Relaxed structures: LaOCl on Bi2Se3

In the stack, the two sheets are strained by up to about 3% to share a cell.

The stack (Bi24Cl22La22O22Se36), relaxed in r2SCAN+rVV10:
126
Lattice="12.5014 0 0 -3.9552 14.0932 0 0 0 29.7082" pbc="T T F"
Se 0.013 0.02 6.987
Se 4.182 0.022 6.988
Se 8.35 0.024 6.988
Se 2.151 3.544 6.99
Se 6.32 3.545 6.987
Se 10.486 3.546 6.988
Se 0.119 7.07 6.989
Se 4.284 7.067 6.988
Se 8.453 7.069 6.989
Se -1.911 10.594 6.987
Se 2.254 10.594 6.988
Se 6.42 10.591 6.99
Bi 2.104 1.179 8.553
Bi 6.268 1.179 8.551
Bi 10.436 1.177 8.551
Bi 0.072 4.702 8.554
Bi 4.241 4.704 8.555
Bi 8.405 4.703 8.554
Bi -1.958 8.226 8.555
Bi 2.21 8.224 8.555
Bi 6.379 8.227 8.556
Bi 0.179 11.748 8.553
Bi 4.346 11.747 8.553
Bi 8.517 11.749 8.555
Se 0.043 2.349 10.5
Se 4.205 2.339 10.498
Se 8.369 2.349 10.5
Se 2.18 5.878 10.5
Se 6.345 5.869 10.503
Se 10.509 5.879 10.499
Se 0.136 9.402 10.506
Se 4.309 9.402 10.505
Se 8.47 9.391 10.507
Se -1.897 12.91 10.507
Se 2.271 12.918 10.504
Se 6.444 12.919 10.507
Bi 2.136 3.516 12.444
Bi 6.299 3.519 12.448
Bi 10.462 3.516 12.427
Bi 0.103 7.043 12.445
Bi 4.371 14.086 12.437
Bi 4.272 7.041 12.46
Bi 8.44 7.044 12.463
Bi -1.923 10.567 12.468
Bi 2.242 10.566 12.455
Bi 6.409 10.567 12.467
Bi 0.211 14.09 12.455
Bi 8.546 14.088 12.452
Se 6.239 1.144 14.013
Se 2.082 1.168 14.023
Se 10.408 1.161 13.989
Se 0.068 4.674 13.985
Se 4.232 4.686 14.021
Se 8.393 4.657 14.01
Se -1.966 8.184 14.032
Se 2.208 8.194 14.016
Se 6.373 8.204 14.038
Se 0.154 11.714 14.035
Se 4.323 11.729 14.021
Se 8.494 11.732 14.038
Cl 7.176 2.111 17.331
Cl 3.377 3.357 17.322
Cl 8.348 5.961 17.335
Cl 4.573 7.211 17.309
Cl 0.797 8.499 17.328
Cl 9.546 9.784 17.315
Cl 5.79 11.055 17.322
Cl 2.019 12.348 17.309
Cl -1.757 13.605 17.319
Cl 10.943 0.8 17.364
Cl -0.399 4.649 17.369
La 7.064 8.499 18.746
La -0.474 11.061 18.746
La 4.674 0.81 18.753
La 0.904 2.093 18.761
La 9.637 3.375 18.76
La 5.871 4.656 18.752
La 2.103 5.937 18.756
La -1.67 7.222 18.755
La 3.295 9.779 18.752
La 8.263 12.339 18.75
La 4.491 13.62 18.756
O 0.312 0.168 20.009
O 6.561 0.17 20.008
O 2.793 1.45 20.012
O 9.041 1.451 20.006
O 5.273 2.732 20.001
O 11.523 2.732 20.017
O 1.506 4.015 20.007
O 7.753 4.016 20.011
O 3.986 5.294 20.008
O 10.233 5.297 20.007
O 0.218 6.578 20.012
O 6.466 6.577 20.003
O 2.699 7.857 20.003
O 8.948 7.861 20.011
O -1.071 9.141 20.003
O 5.18 9.138 20.006
O 1.412 10.42 20.006
O 7.662 10.418 20.003
O -2.357 11.7 20.009
O 3.893 11.7 20.002
O 0.126 12.981 20.001
O 6.374 12.979 20.012
La 10.927 0.808 21.261
La 7.156 2.092 21.26
La 3.389 3.373 21.262
La -0.38 4.656 21.262
La 8.353 5.938 21.261
La 4.585 7.217 21.26
La 0.813 8.499 21.26
La 9.545 9.78 21.26
La 5.779 11.059 21.26
La 2.008 12.341 21.259
La -1.76 13.621 21.261
Cl 4.677 0.811 22.698
Cl 0.908 2.093 22.695
Cl 9.639 3.372 22.697
Cl 5.868 4.653 22.696
Cl 2.103 5.938 22.698
Cl -1.665 7.215 22.698
Cl 7.066 8.495 22.701
Cl 3.298 9.78 22.694
Cl -0.473 11.063 22.698
Cl 8.259 12.341 22.698
Cl 4.491 13.619 22.697
